Relaxed structures from a DFT study of atomic Br adsorbed on Si-terminated hexagonal MoSi2(10-11)

They can include metastable forms and reference structures, such as a clean host or a free molecule. Learned potentials proposed many of the starting structures, and made any amorphous part.

A slab (BrMo18Si42), relaxed in rev-vdW-DF2 with the first 27 atoms held:
61
Lattice="10.3614 0 0 -1.1248 10.3002 0 0 0 22.5" pbc="T T F"
Si 4.466 0.665 6
Si 9.451 2.389 6.018
Si 7.545 4.098 6
Si 2.169 5.822 6.018
Si 0.262 7.532 6
Si 5.248 9.255 6.018
Si 1.502 1.751 6.596
Si 4.58 5.184 6.596
Si 7.659 8.617 6.596
Si 7.383 1.099 7.139
Mo 5.476 2.832 7.148
Si 0.1 4.532 7.139
Mo 8.555 6.265 7.148
Si 3.179 7.965 7.139
Mo 1.273 9.699 7.148
Mo 9.818 0.487 7.717
Mo 2.536 3.92 7.717
Mo 5.614 7.354 7.717
Si 3.408 1.566 8.296
Mo 8.417 3.292 8.287
Si 6.487 4.999 8.296
Mo 1.134 6.726 8.287
Si -0.796 8.433 8.296
Mo 4.213 10.159 8.287
Si 0.491 2.657 8.839
Si 3.57 6.09 8.839
Si 6.649 9.524 8.839
Si 1.386 0.37 9.377
Si 6.365 2.113 9.42
Si 4.465 3.806 9.374
Si 9.44 5.518 9.424
Si 7.547 7.239 9.384
Si 2.172 8.975 9.425
Si 8.766 1.476 10.072
Si 1.492 4.908 10.08
Si 4.566 8.337 10.068
Mo 2.346 2.558 10.477
Mo 5.42 5.984 10.476
Si 0.1 7.672 10.506
Si 4.267 0.841 10.578
Si 7.359 4.268 10.584
Mo 8.492 9.404 10.558
Mo 6.672 0.204 11.141
Mo 9.789 3.623 11.184
Mo 2.513 7.052 11.179
Mo 5.264 3.052 11.607
Mo 8.349 6.468 11.622
Mo 1.076 9.907 11.612
Si 0.349 1.277 11.837
Si 3.399 4.708 11.832
Si 6.439 8.123 11.809
Si 0.407 5.813 12.23
Si 3.475 9.271 12.219
Si 7.638 2.42 12.261
Si 8.663 0.202 12.717
Si -0.688 8.39 12.732
Si 3.243 1.734 12.827
Si 1.505 3.438 12.842
Si 6.298 5.165 12.819
Si 4.593 6.884 12.843
Br 7.734 9.754 14.869

A slab (BrMo18Si42), relaxed in rev-vdW-DF2 with the first 27 atoms held:
61
Lattice="10.3614 0 0 -1.1248 10.3002 0 0 0 22.5" pbc="T T F"
Si 4.466 0.665 6
Si 9.451 2.389 6.018
Si 7.545 4.098 6
Si 2.169 5.822 6.018
Si 0.262 7.532 6
Si 5.248 9.255 6.018
Si 1.502 1.751 6.596
Si 4.58 5.184 6.596
Si 7.659 8.617 6.596
Si 7.383 1.099 7.139
Mo 5.476 2.832 7.148
Si 0.1 4.532 7.139
Mo 8.555 6.265 7.148
Si 3.179 7.965 7.139
Mo 1.273 9.699 7.148
Mo 9.818 0.487 7.717
Mo 2.536 3.92 7.717
Mo 5.614 7.354 7.717
Si 3.408 1.566 8.296
Mo 8.417 3.292 8.287
Si 6.487 4.999 8.296
Mo 1.134 6.726 8.287
Si -0.796 8.433 8.296
Mo 4.213 10.159 8.287
Si 0.491 2.657 8.839
Si 3.57 6.09 8.839
Si 6.649 9.524 8.839
Si 1.39 0.373 9.387
Si 6.361 2.099 9.421
Si 4.468 3.803 9.365
Si 9.454 5.54 9.416
Si 7.554 7.237 9.369
Si 2.145 8.976 9.435
Si 4.542 8.341 10.041
Si 8.765 1.471 10.075
Si 1.487 4.912 10.08
Mo 2.346 2.559 10.469
Mo 5.424 5.993 10.482
Mo 8.523 9.41 10.528
Si 4.266 0.836 10.591
Si 7.345 4.252 10.56
Si 0.066 7.715 10.636
Mo 6.696 0.192 11.141
Mo 9.775 3.63 11.168
Mo 2.508 7.042 11.161
Mo 5.257 3.06 11.601
Mo 8.308 6.445 11.607
Mo 1.113 9.959 11.646
Si 0.291 1.276 11.819
Si 3.395 4.708 11.825
Si 6.356 8.121 11.795
Si 7.64 2.426 12.238
Si 0.38 5.81 12.214
Si 3.511 9.245 12.208
Si 8.674 0.116 12.825
Si 3.246 1.808 12.823
Si 1.453 3.433 12.822
Si 6.286 5.139 12.818
Si 4.551 6.864 12.864
Si 8.645 8.384 13.026
Br 0.313 9.075 14.107

A slab (BrMo18Si42), relaxed in rev-vdW-DF2 with the first 27 atoms held:
61
Lattice="10.3614 0 0 -1.1248 10.3002 0 0 0 22.5" pbc="T T F"
Si 4.466 0.665 6
Si 9.451 2.389 6.018
Si 7.545 4.098 6
Si 2.169 5.822 6.018
Si 0.262 7.532 6
Si 5.248 9.255 6.018
Si 1.502 1.751 6.596
Si 4.58 5.184 6.596
Si 7.659 8.617 6.596
Si 7.383 1.099 7.139
Mo 5.476 2.832 7.148
Si 0.1 4.532 7.139
Mo 8.555 6.265 7.148
Si 3.179 7.965 7.139
Mo 1.273 9.699 7.148
Mo 9.818 0.487 7.717
Mo 2.536 3.92 7.717
Mo 5.614 7.354 7.717
Si 3.408 1.566 8.296
Mo 8.417 3.292 8.287
Si 6.487 4.999 8.296
Mo 1.134 6.726 8.287
Si -0.796 8.433 8.296
Mo 4.213 10.159 8.287
Si 0.491 2.657 8.839
Si 3.57 6.09 8.839
Si 6.649 9.524 8.839
Si 1.393 0.37 9.367
Si 6.363 2.107 9.419
Si 4.473 3.808 9.364
Si 9.442 5.545 9.428
Si 7.545 7.241 9.381
Si 2.155 8.959 9.425
Si 1.506 4.899 10.042
Si 8.762 1.471 10.067
Si 4.565 8.35 10.083
Mo 2.346 2.551 10.478
Mo 5.419 5.992 10.475
Mo 8.509 9.419 10.528
Si 4.284 0.838 10.573
Si 7.365 4.281 10.57
Si 0.048 7.714 10.67
Mo 6.693 0.209 11.166
Mo 9.794 3.624 11.168
Mo 2.508 7.058 11.17
Mo 5.263 3.059 11.598
Mo 8.299 6.422 11.624
Mo 1.083 9.953 11.608
Si 0.3 1.307 11.772
Si 3.384 4.705 11.838
Si 6.457 8.148 11.828
Si 7.66 2.452 12.233
Si 0.444 5.752 12.152
Si 3.466 9.278 12.229
Si 8.654 0.113 12.818
Si 3.27 1.759 12.82
Si 6.231 5.139 12.809
Si 4.593 6.908 12.827
Si 1.518 3.441 12.86
Si -0.836 9.272 13.066
Br 9.159 7.035 14.14

A slab (BrMo18Si42), relaxed in rev-vdW-DF2 with the first 27 atoms held:
61
Lattice="10.3614 0 0 -1.1248 10.3002 0 0 0 22.5" pbc="T T F"
Si 4.466 0.665 6
Si 9.451 2.389 6.018
Si 7.545 4.098 6
Si 2.169 5.822 6.018
Si 0.262 7.532 6
Si 5.248 9.255 6.018
Si 1.502 1.751 6.596
Si 4.58 5.184 6.596
Si 7.659 8.617 6.596
Si 7.383 1.099 7.139
Mo 5.476 2.832 7.148
Si 0.1 4.532 7.139
Mo 8.555 6.265 7.148
Si 3.179 7.965 7.139
Mo 1.273 9.699 7.148
Mo 9.818 0.487 7.717
Mo 2.536 3.92 7.717
Mo 5.614 7.354 7.717
Si 3.408 1.566 8.296
Mo 8.417 3.292 8.287
Si 6.487 4.999 8.296
Mo 1.134 6.726 8.287
Si -0.796 8.433 8.296
Mo 4.213 10.159 8.287
Si 0.491 2.657 8.839
Si 3.57 6.09 8.839
Si 6.649 9.524 8.839
Si 1.388 0.369 9.373
Si 6.363 2.109 9.43
Si 4.467 3.806 9.372
Si 9.44 5.539 9.441
Si 7.547 7.24 9.365
Si 2.152 8.974 9.424
Si 8.767 1.489 10.087
Si 1.488 4.913 10.093
Si 4.556 8.349 10.078
Mo 2.342 2.55 10.465
Mo 5.412 5.992 10.476
Mo 8.5 9.428 10.466
Si 4.274 0.839 10.588
Si 7.354 4.282 10.587
Si 0.062 7.684 10.637
Mo 2.51 7.072 11.145
Mo 6.705 0.2 11.178
Mo 9.793 3.624 11.206
Mo 5.253 3.059 11.613
Mo 8.313 6.504 11.593
Mo 1.055 9.916 11.616
Si 0.317 1.269 11.823
Si 3.378 4.719 11.841
Si 6.458 8.153 11.806
Si 7.654 2.429 12.238
Si 3.464 9.268 12.229
Si 0.318 5.836 12.385
Si 8.753 0.011 12.816
Si 3.238 1.734 12.82
Si 1.5 3.413 12.805
Si 6.31 5.165 12.835
Si 4.57 6.881 12.823
Si 9.348 8.603 12.822
Br 0.821 6.239 14.616

A slab (BrMo18Si42), relaxed in rev-vdW-DF2 with the first 27 atoms held:
61
Lattice="10.3614 0 0 -1.1248 10.3002 0 0 0 22.5" pbc="T T F"
Si 4.466 0.665 6
Si 9.451 2.389 6.018
Si 7.545 4.098 6
Si 2.169 5.822 6.018
Si 0.262 7.532 6
Si 5.248 9.255 6.018
Si 1.502 1.751 6.596
Si 4.58 5.184 6.596
Si 7.659 8.617 6.596
Si 7.383 1.099 7.139
Mo 5.476 2.832 7.148
Si 0.1 4.532 7.139
Mo 8.555 6.265 7.148
Si 3.179 7.965 7.139
Mo 1.273 9.699 7.148
Mo 9.818 0.487 7.717
Mo 2.536 3.92 7.717
Mo 5.614 7.354 7.717
Si 3.408 1.566 8.296
Mo 8.417 3.292 8.287
Si 6.487 4.999 8.296
Mo 1.134 6.726 8.287
Si -0.796 8.433 8.296
Mo 4.213 10.159 8.287
Si 0.491 2.657 8.839
Si 3.57 6.09 8.839
Si 6.649 9.524 8.839
Si 1.387 0.373 9.381
Si 6.358 2.091 9.425
Si 4.472 3.803 9.367
Si 9.442 5.54 9.419
Si 7.551 7.241 9.365
Si 2.16 8.978 9.428
Si 4.585 8.332 10.043
Si 8.769 1.483 10.083
Si 1.479 4.904 10.067
Mo 2.352 2.552 10.528
Mo 5.425 5.984 10.477
Mo 8.498 9.425 10.475
Si 7.362 4.271 10.573
Si 0.084 7.713 10.573
Si 4.251 0.848 10.67
Mo 6.712 0.19 11.17
Mo 9.771 3.643 11.164
Mo 2.513 7.057 11.169
Mo 5.286 3.087 11.61
Mo 8.343 6.491 11.598
Mo 1.017 9.856 11.625
Si 0.3 1.282 11.829
Si 3.379 4.741 11.769
Si 6.465 8.139 11.839
Si 7.669 2.411 12.227
Si 0.379 5.881 12.235
Si 3.524 9.187 12.154
Si 8.801 0.043 12.829
Si 1.367 3.545 12.819
Si 6.35 5.194 12.82
Si 9.309 8.57 12.809
Si 4.598 6.873 12.858
Si 3.362 2.401 13.061
Br 2.996 0.168 14.141
